Relaxed crystal structures

Y3Pd2In3 (Cmcm), relaxed in r2SCAN:
{"group": "Cmcm", "cell": {"a": 4.561, "b": 10.652, "c": 15.614}, "sites": [["Y", "8f", 0, 0.4268, 0.1111], ["Y", "4c", 0, 0.1562, 0.25], ["Pd", "8f", 0, 0.709, 0.1108], ["In", "8f", 0, 0.1318, 0.0355], ["In", "4c", 0, 0.8645, 0.25]]}

CsAg2In (Pmmn), relaxed in r2SCAN:
{"group": "Pmmn", "origin": 2, "cell": {"a": 4.878, "b": 7.675, "c": 7.24}, "sites": [["Cs", "2a", 0.25, 0.25, 0.1037], ["Ag", "4e", 0.25, 0.0672, 0.5721], ["In", "2b", 0.25, 0.75, 0.3701]]}

Mg4Ag5In (R-3m), relaxed in r2SCAN:
{"group": "R-3m", "cell": {"a": 4.689, "c": 28.863}, "sites": [["In", "3a", 0, 0, 0], ["Ag", "6c", 0, 0, 0.1007], ["Mg", "6c", 0, 0, 0.1989], ["Ag", "6c", 0, 0, 0.298], ["Mg", "6c", 0, 0, 0.4009], ["Ag", "3b", 0, 0, 0.5]]}
